Relaxed structures: P-6m2 TaN(10-10) on Cmcm CrB(010)

1 cell of TaN(10-10) on 1 of CrB(010), with [0001] along [001]; the film is strained by +0.6% and −0.9% in the plane and +0.3% along its normal. The learned potential PET-MAD placed the film on the substrate, for up to three pairs of terminations. DFT then relaxed up to 6 Å on each side of the interface, with the rest of the substrate held and the rest of the film rigid, and the same atoms of each slab alone.

The interface (6 B, 6 Cr, 5 N and 5 Ta atoms), relaxed in r2SCAN+rVV10:
22
Lattice="2.8986 0 0 0 2.9047 0 0 0 35.84" pbc="T T F"
Cr 2.173 2.903 6.649
B 0.725 1.45 7.08
B 2.174 1.452 8.165
Cr 0.726 0.002 8.811
Cr 2.175 1.453 10.415
B 0.725 0 11.037
B 2.174 0 12.054
Cr 0.725 1.452 12.687
Cr 2.174 0 14.3
B 0.724 1.453 14.959
B 2.174 1.453 15.95
Cr 0.724 0 16.525
N 0.724 0.001 18.427
Ta 2.173 1.453 19.029
N 0.723 1.453 20.758
Ta 2.172 0.001 21.601
N 0.723 0.001 23.296
Ta 2.172 1.453 24.144
N 0.72 1.452 25.829
Ta 2.174 0.001 26.681
N 0.721 0.002 28.364
Ta 2.172 1.455 29.204

The strained slab of P-6m2 TaN(10-10) alone (5 N and 5 Ta atoms), relaxed in r2SCAN+rVV10:
10
Lattice="2.8986 0 0 0 2.9047 0 0 0 24" pbc="T T F"
N 0.717 0.004 6.599
Ta 2.167 1.457 7.202
N 0.718 1.457 8.963
Ta 2.167 0.005 9.802
N 0.717 0.006 11.503
Ta 2.167 1.458 12.351
N 0.714 1.456 14.036
Ta 2.168 0.006 14.888
N 0.715 0.007 16.571
Ta 2.167 1.459 17.411
